Relaxed surfaces of Cu2InGaTe4 (I-4)

Miller indices refer to the conventional cell with roughly a = 6.2 Å, c = 12.3 Å. A slab's termination, or an adsorbate's site, needn't be the most stable one. Unless it was free, the lattice is the bulk crystal's, which may come from another functional.

A (114) slab (10 Cu, 5 Ga, 5 In and 20 Te atoms), relaxed in r2SCAN+rVV10 with the first 16 atoms held:
40
Lattice="8.6214 0 0 4.3107 10.5617 0 0 0 25.5831" pbc="T T F"
Ga 2.155 3.521 10.943
Cu 6.466 3.521 10.943
Te 6.617 6.09 10.92
Te 10.626 6.164 10.868
In 4.311 7.043 12.188
Cu 8.621 7.043 12.188
Te 4.356 9.841 12.15
Te 8.576 9.595 12.324
Cu 2.155 0.003 13.433
Ga 6.466 0.003 13.433
Te 2.306 2.571 13.41
Te 6.315 2.645 13.358
Te 8.666 6.323 14.64
Cu 4.311 3.524 14.678
In 8.621 3.524 14.678
Te 4.266 6.076 14.814
Te 4.415 6.41 7.031
Te 8.672 6.437 7.197
In 7.28 4.088 7.861
Cu 4.667 4.238 8.051
Te 11.026 9.554 8.162
Te 6.36 9.838 8.32
Cu 10.921 6.976 8.413
Ga 6.469 7.262 8.454
In 8.79 10.236 9.6
Cu 12.873 10.425 9.668
Te 8.58 2.458 9.822
Te 4.356 2.579 9.805
Ga 6.502 7.117 15.897
Cu 10.756 7.077 15.942
Te 6.638 9.723 15.873
Te 10.8 9.69 15.915
Cu 0.104 0.067 16.41
Te 4.345 2.807 17.192
Te 8.566 2.433 17.328
Ga 2.078 3.939 17.694
Cu 6.54 3.939 17.681
In 8.692 10.219 18.12
Te 7.16 6.234 18.384
Te 10.04 6.36 18.353

A (323) slab (14 Cu, 7 Ga, 7 In and 28 Te atoms), relaxed in r2SCAN+rVV10 with the first 21 atoms held:
56
Lattice="11.4075 0 0 -4.8966 12.7306 0 0 0 24.9058" pbc="T T F"
Te -0.722 10.774 10.478
In -1.634 8.138 10.71
Te 6.567 11.896 10.784
Cu 5.699 9.495 11.1
Te 7.171 0.584 11.286
Cu 1.624 10.851 11.491
Te 3.268 1.993 11.854
Ga -2.451 12.207 11.881
Te -0.717 3.469 12.04
In 9.779 0.833 12.271
Te 6.572 4.591 12.345
Cu 5.704 2.189 12.662
Te 2.279 6.009 12.847
Cu 1.629 3.546 13.052
Ga 8.962 4.902 13.442
Te -1.623 7.419 13.415
Te 5.799 8.895 13.601
In 4.887 6.259 13.833
Te 1.681 10.017 13.906
Cu 0.812 7.615 14.223
Te -2.613 11.435 14.408
Te -3.184 11.454 6.861
Te 8.963 0.145 7.249
Te 4.968 1.213 7.585
Ga 6.832 9.621 7.881
In 4.294 10.242 7.98
Te 0.546 2.536 8.08
Cu 11.366 0.047 8.293
Cu -1.218 11.925 8.312
Te 8.154 3.959 8.51
Ga 7.304 1.527 8.801
Te 4.122 5.336 8.834
In 3.114 2.701 9.093
Te 0.021 6.496 9.147
Cu -0.892 4.086 9.522
Te 7.171 7.82 9.763
Cu 6.46 5.276 9.865
Ga 2.402 6.68 10.247
Te 3.206 9.236 10.354
Cu -3.34 8.91 14.748
Te 9.642 0.117 15.026
Ga 4.047 10.207 15.029
Cu 0.692 0.448 15.092
Te 5.696 1.275 15.123
Cu 8.035 1.991 15.507
Te 1.565 2.754 15.604
Ga 4.121 3.138 15.742
In 0.181 5.184 15.918
Te 8.851 4.316 16.032
In -0.11 11.065 16.19
Cu 7.309 6.242 16.532
Te 4.856 5.471 16.586
Cu 3.265 7.413 16.918
Te 0.799 7.59 16.94
Te 7.471 8.591 17.22
Te 4.702 9.369 17.47
